Relaxed structures from a DFT study of interstitial H near the interface of amorphous HfO2 on amorphous InGaZnO4

They can include metastable forms and reference structures, such as a clean host or a free molecule. Learned potentials proposed many of the starting structures, and made any amorphous part.

A periodic cell (Ga20HHf40In20O160Zn20, charge +1), relaxed in r2SCAN:
261
Lattice="11 0 0 0 11 0 0 0 26.3517" pbc="T T T"
O 7.918 1.123 0.059
O 6.18 8.284 0.07
In 1.769 9.321 0.244
O 4.377 5.699 0.439
O 5.252 0.031 0.455
Ga 0.834 4.338 0.689
O 3.497 8.282 0.685
O 10.314 5.568 0.811
In 9.634 2.085 0.949
Zn 5.251 2.005 1.003
O 0.272 7.925 1.128
O 7.605 9.806 1.534
O 7.177 5.418 1.704
Zn 6.97 7.514 1.725
In 1.891 1.033 1.924
In 4.861 9.586 1.871
In 9.691 9.577 1.875
O 0.764 10.273 1.853
O 0.715 2.814 1.95
O 1.82 5.352 1.967
Zn 7.285 0.622 2.086
O 3.661 2.152 2.185
Ga 8.999 5.497 2.208
In 3.657 6.585 2.216
O 8.811 7.466 2.295
O 6.616 2.418 2.382
Ga 0.691 6.772 2.521
O 9.226 3.642 2.646
O 9.29 0.795 2.656
O 5.349 7.766 2.83
O 3.209 10.459 2.849
Zn 2.967 3.781 2.882
Zn 6.21 4.209 2.964
O 2.029 7.827 3.142
O 5.844 10.88 3.415
O 4.503 4.888 3.467
O 10.457 5.918 3.616
Ga 1.623 9.616 3.593
Zn 4.236 0.965 3.731
In 0.105 3.83 3.785
Zn 8.155 2.466 3.894
O 10.358 9.279 3.929
O 1.226 0.628 4.101
O 7.652 6.013 4.545
In 9.129 7.602 4.524
In 10.198 0.367 4.62
O 1.995 4 4.559
In 5.777 7.219 4.817
Ga 6.84 10.402 4.857
O 6.756 3.307 5.023
O 3.665 6.812 4.976
O 7.305 8.676 4.972
O 8.168 0.709 5.228
O 10.187 2.641 5.198
O 3.735 1.765 5.401
O 2.072 9.44 5.444
In 3.637 4.798 5.568
Ga 7.262 4.833 5.908
In 2.026 0.632 6.103
Zn 5.423 2.181 6.086
Ga 2.994 8.013 6.146
O 5.97 0.104 6.337
O 5.632 5.607 6.343
O 9.925 7.52 6.473
O 10.966 10.746 6.508
O 4.769 8.471 6.71
Zn 0.388 8.805 6.795
Ga 10.63 3.066 6.948
Ga 7.736 0.991 7.099
O 0.079 4.779 7.423
O 8.345 4.9 7.397
O 1.821 7.445 7.424
Ga 4.878 10.145 7.48
O 0.999 1.935 7.607
O 3.27 4.496 7.59
Ga 9.767 6.107 7.595
O 6.468 2.269 7.702
O 3.141 10.721 7.709
O 9.192 2.175 7.77
Zn 5.547 6.963 7.756
Zn 1.739 5.62 8.117
O 8.458 10.595 8.061
In 10.396 0.401 8.453
O 7.197 7.27 8.693
O 0.587 9.545 8.842
In 7.8 3.477 8.933
O 5.749 10.416 9.05
Zn 2.018 2.28 9.172
Ga 4.193 4.528 9.277
O 4.504 6.434 9.275
O 10.26 6.684 9.334
In 7.56 9.193 9.265
Ga 2.372 9.997 9.261
Zn 5.497 1.395 9.448
O 3.932 2.671 9.552
O 6.096 4.474 10.023
O 3.643 8.9 9.991
O 2.39 5.396 10.12
Ga 10.893 8.344 10.083
O 2.148 0.469 10.287
O 7.175 1.959 10.273
O 10.091 0.938 10.417
O 9.024 3.973 10.586
In 6.33 6.592 10.566
Ga 3.147 7.142 10.551
O 9.268 9.043 10.608
Ga 9.631 5.697 10.783
O 1.342 2.756 10.956
O 1.391 7.907 11.078
O 6.482 8.771 11.094
Ga 4.913 9.843 11.099
O 5.061 0.669 11.313
In 8.306 0.647 11.359
Zn 0.646 0.612 11.567
In 3.388 1.833 11.579
O 8.182 6.436 11.624
Zn 6.753 3.337 11.703
Ga 1.7 4.41 11.65
O 10.992 5.215 11.917
O 4.542 6.745 11.89
O 3.497 3.914 12.141
In 9.855 3.23 12.45
In 8.571 8.442 12.556
O 0.276 9.947 12.562
O 4.21 9.407 12.77
O 7.921 2.167 12.883
Ga 4.464 5.221 12.888
Ga 1.05 8.324 12.966
O 8.073 10.501 13.027
O 10.767 1.554 13.201
O 6.194 4.53 13.154
O 2.639 1.005 13.328
O 2.004 6.686 13.445
O 10.382 7.483 13.37
Zn 5.5 8.232 13.457
O 1.172 3.914 13.591
Zn 7.765 5.793 13.726
O 7.202 7.616 13.842
Zn 10.258 10.711 13.945
O 9.375 4.596 13.998
Hf 0.212 5.72 14.132
Zn 3.279 10.313 14.15
Hf 1.425 2.117 14.459
Hf 7.419 0.969 14.615
O 4.251 5.504 14.718
O 1.845 8.851 14.739
O 5.652 2.254 15.05
Hf 2.984 7.123 15.258
O 4.7 8.209 15.299
Hf 5.675 4.23 15.383
O 8.963 10.877 15.389
O 0.669 0.312 15.518
O 8.427 2.358 15.71
O 7.335 5.218 15.718
O 6.086 10.834 15.713
O 2.874 2.608 15.842
O 1.639 5.648 15.826
O 0.089 2.793 15.927
O 10.189 6.009 15.922
O 3.358 10.72 16.059
Hf 9.188 4.259 16.212
Hf 4.523 1.263 16.508
Hf 10.002 1.155 16.562
Hf 5.823 9.042 16.744
Hf 1.309 9.73 16.699
O 7.516 8.084 16.891
O 2.401 7.843 17.133
O 10.807 8.26 17.12
O 5.364 4.256 17.315
Hf 0.603 6.409 17.439
Hf 1.761 3.34 17.474
O 10.885 4.329 17.654
O 10.465 10.599 17.828
O 5.085 7.398 17.883
O 5.851 1.461 18.028
O 8.307 4.608 17.994
Hf 6.73 6.094 18.099
Hf 9.036 8.765 18.099
O 9.334 2.006 18.278
O 3.469 2.263 18.256
O 2.247 10.246 18.347
O 5.098 9.909 18.516
O 2.114 5.133 18.552
O 7.964 10.411 18.564
O 1.033 1.955 18.652
Hf 3.536 8.486 18.987
Hf 5.213 3.21 19.13
O 8.111 7.178 19.144
Hf 9.822 3.813 19.315
O 10.59 6.102 19.31
Hf 9.642 0.455 19.615
Hf 6.298 0.231 19.729
Hf 2.563 0.831 19.658
O 5.829 5.28 19.658
O 1.656 7.759 19.684
O 9.966 8.835 19.978
O 6.85 2.528 20.147
O 4.567 1.268 20.369
Hf 1.377 5.744 20.369
O 0.473 0.152 20.609
O 8.694 4.828 20.634
O 4.254 7.583 20.634
O 2.976 9.912 20.615
O 9.686 2.218 20.73
O 0.449 4.003 20.726
O 4.139 3.817 20.763
Hf 9.258 6.783 20.849
O 8.096 0.184 20.921
Hf 0.796 9.108 21.026
O 2.274 1.953 21.379
O 5.969 9.915 21.425
Hf 4.648 5.703 21.541
Hf 7.531 3.538 21.714
Hf 0.381 2.189 21.843
O 0.144 6.997 21.755
O 7.866 7.839 21.833
O 2.536 5.927 21.986
O 6.486 5.209 22.228
Hf 4.177 9.212 22.234
Hf 4.125 2.324 22.301
Hf 7.891 9.792 22.388
O 2.062 8.67 22.607
O 10.05 9.525 22.581
O 4.032 0.212 22.837
O 6.169 2.449 22.879
O 8.865 5.674 23.069
O 5.062 7.369 23.062
O 8.773 2.815 23.178
O 4.135 4.274 23.189
Hf 1.509 6.946 23.443
O 0.609 0.787 23.453
O 0.469 3.357 23.496
Hf 7.152 6.743 23.489
O 8.515 0.116 24.036
O 7.179 8.824 24.083
O 3.278 2.114 24.299
Hf 9.757 4.304 24.257
Hf 10.396 10.401 24.376
O 3.98 9.252 24.515
O 6.125 0.369 24.575
Hf 7.344 2.026 24.556
O 0.021 6.027 24.598
O 2.936 6.329 24.706
Hf 4.141 0.231 24.855
O 5.87 5.821 24.869
O 0.625 8.618 24.913
Hf 1.228 2.022 25.001
Hf 3.973 4.335 25.149
Hf 4.571 7.402 25.331
O 8.18 3.75 25.442
O 8.257 6.762 25.441
O 5.551 3.078 25.76
Hf 7.26 10.068 25.785
O 10.847 0.757 25.938
O 10.711 3.287 25.9
H 7.565 7.318 25.874
Hf 10.201 7.306 25.907
O 9.316 9.285 25.944
O 2.223 3.694 25.985
O 2.424 0.381 26.126
Zn 6.734 4.764 26.291

A periodic cell (Ga20HHf40In20O160Zn20, net moment 1 μB), relaxed in r2SCAN:
261
Lattice="11 0 0 0 11 0 0 0 26.3517" pbc="T T T"
O 7.817 1.039 0.022
O 6.038 8.368 0.101
In 1.684 9.264 0.233
O 5.155 0.029 0.417
O 4.331 5.705 0.445
H 9.919 4.866 0.556
O 3.397 8.229 0.664
In 9.441 2.224 0.841
Ga 1.249 4.158 0.832
O 9.935 5.752 0.95
Zn 5.269 1.977 0.954
O 0.079 7.951 1.098
O 7.611 9.791 1.493
Zn 6.963 7.573 1.646
O 7.087 5.471 1.762
In 4.795 9.527 1.792
O 0.711 10.29 1.8
In 1.934 0.971 1.888
O 1.698 5.519 1.904
In 9.662 9.608 1.895
Zn 7.265 0.592 2.074
O 3.751 2.029 2.215
O 1.008 2.855 2.164
O 6.686 2.446 2.272
In 3.587 6.523 2.262
Ga 0.563 6.858 2.5
O 8.707 7.585 2.494
O 9.262 0.896 2.607
Ga 8.783 5.619 2.6
O 9.259 3.73 2.668
O 5.314 7.733 2.794
O 3.18 10.379 2.844
Zn 6.076 4.162 2.874
O 1.933 7.859 3.128
Zn 3.032 3.371 3.328
O 5.873 10.804 3.379
O 4.4 4.816 3.475
Ga 1.554 9.623 3.631
O 10.447 6.012 3.711
Zn 4.25 0.791 3.756
Zn 8.151 2.492 3.817
In 0.112 3.94 3.817
O 10.39 9.372 3.949
O 1.245 0.615 4.085
O 7.778 5.986 4.466
In 10.209 0.473 4.607
In 9.158 7.734 4.634
O 1.954 4.076 4.731
In 5.79 7.275 4.771
O 3.666 6.876 4.937
Ga 6.848 10.424 4.871
O 6.744 3.327 4.957
O 7.301 8.697 5.084
O 8.166 0.739 5.214
O 10.221 2.682 5.202
O 3.712 1.793 5.306
O 2.059 9.46 5.479
In 3.665 4.903 5.622
Ga 7.299 4.835 5.843
Zn 5.401 2.226 6.042
In 2.015 0.669 6.11
Ga 3.007 8.045 6.158
O 5.932 0.159 6.303
O 5.704 5.7 6.272
O 10.964 10.809 6.51
O 9.936 7.603 6.558
O 4.775 8.504 6.717
Zn 0.426 8.867 6.836
Ga 10.654 3.114 6.953
Ga 7.742 1.053 7.082
O 8.344 4.94 7.364
O 0.081 4.825 7.454
O 1.854 7.47 7.45
Ga 4.883 10.183 7.474
O 1.012 1.981 7.626
O 3.311 4.546 7.625
Ga 9.76 6.147 7.625
O 6.459 2.322 7.667
Zn 5.592 7.004 7.747
O 3.15 10.775 7.716
O 9.198 2.228 7.764
O 8.454 10.649 8.047
Zn 1.748 5.645 8.137
In 10.392 0.454 8.459
O 7.24 7.296 8.698
In 7.795 3.526 8.915
O 0.6 9.589 8.856
O 5.761 10.452 9.041
Zn 2.027 2.314 9.193
Ga 4.214 4.566 9.308
O 4.536 6.484 9.274
In 7.579 9.231 9.255
Ga 2.388 10.038 9.266
Zn 5.499 1.426 9.435
O 10.279 6.712 9.361
O 3.941 2.699 9.574
O 6.1 4.51 10.039
O 3.655 8.94 10.002
O 2.427 5.422 10.143
Ga 10.909 8.377 10.094
O 2.163 0.497 10.312
O 7.177 1.999 10.251
O 10.081 0.975 10.434
O 9.025 4.003 10.581
In 6.35 6.628 10.566
Ga 3.171 7.177 10.552
O 9.279 9.072 10.615
Ga 9.645 5.72 10.798
O 1.339 2.781 10.975
O 1.409 7.929 11.087
O 6.498 8.8 11.093
Ga 4.932 9.871 11.106
In 8.269 0.649 11.339
O 5.093 0.695 11.325
Zn 0.642 0.619 11.567
In 3.407 1.847 11.592
O 8.193 6.454 11.64
Zn 6.761 3.352 11.7
Ga 1.719 4.432 11.665
O 0.007 5.227 11.925
O 4.56 6.769 11.902
O 3.509 3.925 12.161
In 9.862 3.222 12.417
In 8.578 8.457 12.558
O 0.286 9.956 12.57
O 4.229 9.428 12.776
O 7.918 2.168 12.877
Ga 4.481 5.238 12.889
Ga 1.056 8.328 12.97
O 8.087 10.515 13.033
O 10.77 1.56 13.21
O 6.203 4.537 13.16
O 2.649 1.013 13.337
O 10.39 7.489 13.376
O 2.011 6.683 13.451
Zn 5.507 8.24 13.46
O 1.184 3.92 13.604
Zn 7.773 5.802 13.72
O 7.211 7.632 13.853
Zn 10.241 10.721 13.934
O 9.385 4.59 13.985
Hf 0.215 5.719 14.13
Zn 3.276 10.313 14.149
Hf 1.42 2.119 14.455
Hf 7.419 0.966 14.611
O 4.259 5.502 14.724
O 1.849 8.845 14.742
O 5.653 2.247 15.042
Hf 2.987 7.113 15.263
O 4.701 8.203 15.303
Hf 5.681 4.224 15.379
O 8.961 10.874 15.396
O 0.665 0.308 15.522
O 8.427 2.352 15.716
O 7.342 5.209 15.7
O 6.084 10.819 15.704
O 2.874 2.608 15.839
O 1.644 5.638 15.837
O 0.088 2.786 15.932
O 10.194 6.008 15.919
O 3.348 10.715 16.057
Hf 9.191 4.255 16.191
Hf 4.514 1.255 16.493
Hf 9.999 1.145 16.571
Hf 5.834 9.026 16.744
Hf 1.299 9.721 16.693
O 7.515 8.043 16.907
O 2.401 7.834 17.134
O 10.803 8.247 17.127
O 5.372 4.245 17.315
Hf 0.6 6.4 17.446
Hf 1.756 3.337 17.465
O 10.881 4.326 17.653
O 10.462 10.587 17.826
O 5.087 7.375 17.883
O 5.833 1.439 18.013
O 8.308 4.588 17.967
Hf 6.74 6.079 18.116
Hf 9.032 8.738 18.118
O 3.454 2.252 18.249
O 9.323 1.971 18.302
O 2.236 10.236 18.338
O 5.091 9.885 18.504
O 1.013 1.962 18.648
O 2.11 5.117 18.559
O 7.948 10.384 18.552
Hf 3.538 8.464 18.979
Hf 5.202 3.189 19.122
O 8.111 7.157 19.171
Hf 9.818 3.775 19.301
O 10.582 6.092 19.321
Hf 9.645 0.412 19.631
Hf 2.542 0.816 19.648
Hf 6.291 0.218 19.717
O 5.835 5.255 19.674
O 1.649 7.738 19.667
O 9.967 8.881 19.974
O 6.829 2.471 20.124
O 4.539 1.234 20.348
Hf 1.379 5.738 20.372
O 0.486 0.15 20.608
O 8.633 4.77 20.554
O 4.244 7.546 20.631
O 2.97 9.88 20.594
O 0.417 4.01 20.749
O 9.669 2.191 20.772
O 4.141 3.795 20.764
O 8.082 0.159 20.908
Hf 9.254 6.696 20.888
Hf 0.797 9.093 21.013
O 2.25 1.964 21.351
O 5.967 9.877 21.402
Hf 4.657 5.671 21.56
Hf 7.512 3.501 21.696
O 0.156 7.009 21.747
O 7.882 7.814 21.839
Hf 0.371 2.203 21.855
O 2.535 5.9 21.992
Hf 4.17 9.17 22.22
Hf 4.11 2.276 22.28
O 6.503 5.169 22.261
Hf 7.866 9.771 22.374
O 2.066 8.657 22.592
O 10.037 9.549 22.572
O 4.03 0.151 22.79
O 6.141 2.373 22.823
O 8.959 5.66 22.871
O 5.083 7.328 23.071
O 4.158 4.238 23.197
O 8.657 2.924 23.265
O 0.61 0.804 23.441
Hf 7.189 6.721 23.509
Hf 1.514 6.944 23.45
O 0.358 3.369 23.558
O 8.473 0.129 23.97
O 7.201 8.758 24.088
O 3.194 2.011 24.186
Hf 9.701 4.431 24.292
Hf 10.357 10.447 24.34
O 6.077 0.296 24.52
O 3.937 9.211 24.491
Hf 7.255 1.988 24.563
O 0.043 6.057 24.624
O 2.936 6.302 24.685
Hf 4.077 0.19 24.82
O 5.865 5.776 24.898
O 0.569 8.66 24.87
Hf 1.212 2.064 24.991
Hf 4.13 4.342 25.163
O 8.392 6.367 25.233
Hf 4.541 7.387 25.344
O 5.595 2.971 25.649
O 8.319 3.596 25.665
Hf 10.047 7.352 25.812
Hf 7.206 10.027 25.759
O 10.703 0.96 25.868
O 9.248 9.295 25.852
O 2.468 3.495 26.033
O 2.326 0.35 26.078
O 10.85 3.57 26.109
Zn 7.052 5.001 26.255

A periodic cell (Ga20HHf40In20O160Zn20, net moment 1 μB), relaxed in r2SCAN:
261
Lattice="11 0 0 0 11 0 0 0 26.3517" pbc="T T T"
O 7.929 1.134 0.04
Zn 6.379 4.937 0.079
O 6.055 8.387 0.103
H 8.361 3.865 0.225
In 1.731 9.29 0.247
O 4.415 5.594 0.425
O 5.197 0.082 0.45
O 3.446 8.214 0.634
Ga 0.758 4.312 0.703
O 10.268 5.535 0.804
In 9.736 1.907 1.002
Zn 5.225 2.018 1.021
O 0.22 7.901 1.141
O 7.646 9.805 1.488
Zn 6.987 7.515 1.613
O 7.176 5.405 1.746
In 4.85 9.547 1.8
O 0.742 10.264 1.841
In 1.917 1 1.92
O 0.691 2.76 1.932
O 1.806 5.329 1.944
In 9.696 9.496 1.9
Zn 7.266 0.603 2.077
O 3.65 2.152 2.195
In 3.661 6.56 2.188
Ga 8.994 5.507 2.268
O 8.781 7.461 2.316
O 6.621 2.411 2.352
Ga 0.699 6.76 2.522
O 9.227 3.629 2.648
O 9.268 0.742 2.697
O 5.36 7.734 2.779
O 3.212 10.425 2.815
Zn 2.965 3.775 2.903
Zn 6.229 4.175 3.04
O 2.043 7.816 3.119
O 4.504 4.888 3.449
O 5.85 10.837 3.386
O 10.463 5.914 3.62
Ga 1.627 9.597 3.6
Zn 4.244 0.917 3.725
In 0.098 3.811 3.794
Zn 8.182 2.437 3.904
O 10.383 9.243 3.946
O 1.228 0.595 4.091
O 7.68 5.984 4.531
In 10.204 0.33 4.647
O 1.986 4 4.562
In 9.128 7.594 4.558
In 5.78 7.193 4.772
Ga 6.83 10.386 4.853
O 6.76 3.301 5.001
O 3.666 6.798 4.978
O 7.299 8.658 4.972
O 8.165 0.69 5.228
O 10.187 2.612 5.203
O 3.73 1.737 5.378
O 2.089 9.425 5.444
In 3.65 4.782 5.575
Ga 7.276 4.82 5.907
In 2.029 0.621 6.106
Zn 5.407 2.183 6.085
Ga 3.008 8 6.155
O 5.962 0.098 6.329
O 5.651 5.607 6.329
O 9.929 7.521 6.498
O 10.979 10.729 6.525
O 4.774 8.466 6.717
Zn 0.402 8.794 6.818
Ga 10.63 3.058 6.953
Ga 7.732 0.984 7.096
O 0.083 4.773 7.426
O 8.348 4.893 7.402
O 1.832 7.444 7.44
Ga 4.879 10.138 7.483
O 0.996 1.926 7.618
O 3.273 4.485 7.602
Ga 9.769 6.1 7.609
O 6.463 2.265 7.696
Zn 5.568 6.96 7.744
O 3.144 10.722 7.721
O 9.189 2.17 7.775
Zn 1.743 5.612 8.115
O 8.462 10.591 8.059
In 10.394 0.404 8.47
O 7.212 7.264 8.701
In 7.796 3.476 8.934
O 0.59 9.548 8.861
O 5.753 10.413 9.054
Zn 2.023 2.278 9.175
Ga 4.201 4.526 9.279
O 4.513 6.438 9.27
O 10.272 6.678 9.346
In 7.569 9.191 9.269
Ga 2.376 9.996 9.27
Zn 5.495 1.389 9.441
O 3.934 2.664 9.565
O 6.091 4.472 10.033
O 3.649 8.901 10
O 2.402 5.393 10.128
Ga 10.901 8.338 10.093
O 2.156 0.464 10.306
O 7.166 1.965 10.278
O 10.07 0.945 10.44
Ga 3.156 7.14 10.547
O 9.035 3.97 10.581
In 6.334 6.589 10.563
O 9.275 9.036 10.624
Ga 9.638 5.693 10.789
O 1.336 2.748 10.963
O 1.402 7.909 11.088
O 6.491 8.769 11.108
Ga 4.921 9.84 11.103
O 5.08 0.665 11.327
In 8.268 0.62 11.358
Zn 0.638 0.614 11.566
In 3.397 1.822 11.583
Ga 1.708 4.402 11.646
O 8.185 6.423 11.636
Zn 6.729 3.318 11.709
O 0.005 5.213 11.919
O 4.548 6.745 11.894
O 3.501 3.904 12.146
In 9.85 3.207 12.424
In 8.574 8.436 12.563
O 0.291 9.961 12.581
O 4.214 9.405 12.777
O 7.913 2.154 12.893
Ga 4.461 5.218 12.888
Ga 1.059 8.333 12.968
O 8.102 10.498 13.06
O 10.776 1.561 13.221
O 6.184 4.517 13.156
O 2.66 1.011 13.347
O 10.393 7.484 13.363
O 2.013 6.696 13.456
Zn 5.503 8.223 13.453
O 1.198 3.921 13.597
Zn 7.763 5.78 13.691
O 7.204 7.61 13.849
Zn 10.242 10.72 13.944
O 9.39 4.586 13.98
Hf 0.224 5.719 14.115
Zn 3.288 10.313 14.156
Hf 1.432 2.123 14.456
Hf 7.433 0.976 14.634
O 4.252 5.511 14.719
O 1.848 8.858 14.749
O 5.663 2.261 15.071
Hf 2.986 7.127 15.265
O 4.701 8.214 15.302
Hf 5.675 4.24 15.387
O 8.977 10.891 15.42
O 0.674 0.322 15.537
O 8.443 2.365 15.73
O 7.343 5.216 15.67
O 6.094 10.843 15.725
O 2.886 2.618 15.845
O 1.646 5.646 15.835
O 0.108 2.804 15.935
O 10.197 6.029 15.898
O 3.371 10.722 16.066
Hf 9.188 4.28 16.178
Hf 4.521 1.273 16.517
Hf 10.017 1.171 16.587
Hf 5.816 9.054 16.748
Hf 1.302 9.736 16.699
O 7.503 8.083 16.913
O 2.392 7.854 17.136
O 10.794 8.276 17.122
O 5.386 4.291 17.328
Hf 0.589 6.421 17.428
Hf 1.759 3.365 17.46
O 10.873 4.351 17.645
O 8.299 4.633 17.945
O 5.073 7.417 17.889
O 10.456 10.615 17.85
O 5.85 1.483 18.039
Hf 6.733 6.123 18.116
Hf 9.03 8.782 18.119
O 9.326 2.005 18.32
O 3.466 2.289 18.259
O 2.237 10.271 18.343
O 2.106 5.153 18.544
O 5.093 9.932 18.517
O 1.019 1.984 18.639
O 7.951 10.427 18.581
Hf 3.53 8.51 18.985
Hf 5.218 3.234 19.138
O 8.105 7.199 19.169
Hf 9.8 3.817 19.294
O 10.582 6.127 19.308
Hf 9.63 0.458 19.648
Hf 6.291 0.262 19.739
Hf 2.541 0.857 19.656
O 5.818 5.323 19.676
O 1.652 7.778 19.682
O 9.966 8.888 19.971
O 6.828 2.527 20.179
O 4.543 1.278 20.368
Hf 1.383 5.771 20.356
O 8.59 4.809 20.509
O 0.469 0.189 20.606
O 4.254 7.613 20.629
O 2.969 9.94 20.606
O 0.416 4.038 20.705
O 9.622 2.258 20.815
O 4.139 3.842 20.756
O 8.087 0.186 20.942
Hf 9.256 6.718 20.868
Hf 0.776 9.132 21.02
O 2.252 1.998 21.368
O 5.967 9.928 21.439
Hf 4.681 5.732 21.541
Hf 7.568 3.535 21.754
O 0.161 7.017 21.751
Hf 0.364 2.259 21.852
O 7.904 7.83 21.852
O 2.556 5.941 21.965
Hf 4.165 9.237 22.221
Hf 4.112 2.337 22.282
O 6.508 5.197 22.264
Hf 7.877 9.781 22.391
O 10.072 9.529 22.546
O 2.065 8.7 22.595
O 4.005 0.244 22.838
O 8.966 5.595 22.809
O 6.134 2.427 22.863
O 5.045 7.394 23.048
O 4.127 4.286 23.17
O 0.566 0.821 23.43
O 8.621 2.938 23.412
Hf 1.539 6.964 23.419
O 0.364 3.409 23.507
Hf 7.255 6.719 23.53
O 8.502 0.05 24.025
O 7.183 8.76 24.101
O 3.223 2.154 24.293
Hf 9.694 4.5 24.342
Hf 10.39 10.374 24.346
O 3.968 9.28 24.486
O 6.114 0.333 24.561
Hf 7.19 2.042 24.638
O 0.13 6.008 24.591
O 2.956 6.312 24.705
O 5.889 5.889 24.837
Hf 4.105 0.253 24.86
O 0.625 8.608 24.884
Hf 1.149 2.038 24.98
Hf 3.863 4.317 25.105
O 8.536 6.418 25.153
Hf 4.587 7.443 25.247
O 5.499 3.056 25.713
O 8.051 3.852 25.663
Hf 7.282 10.023 25.764
O 10.845 0.705 25.919
O 10.594 3.252 25.906
O 2.12 3.709 25.948
Hf 10.173 7.279 25.858
O 9.301 9.225 25.887
O 2.395 0.372 26.106
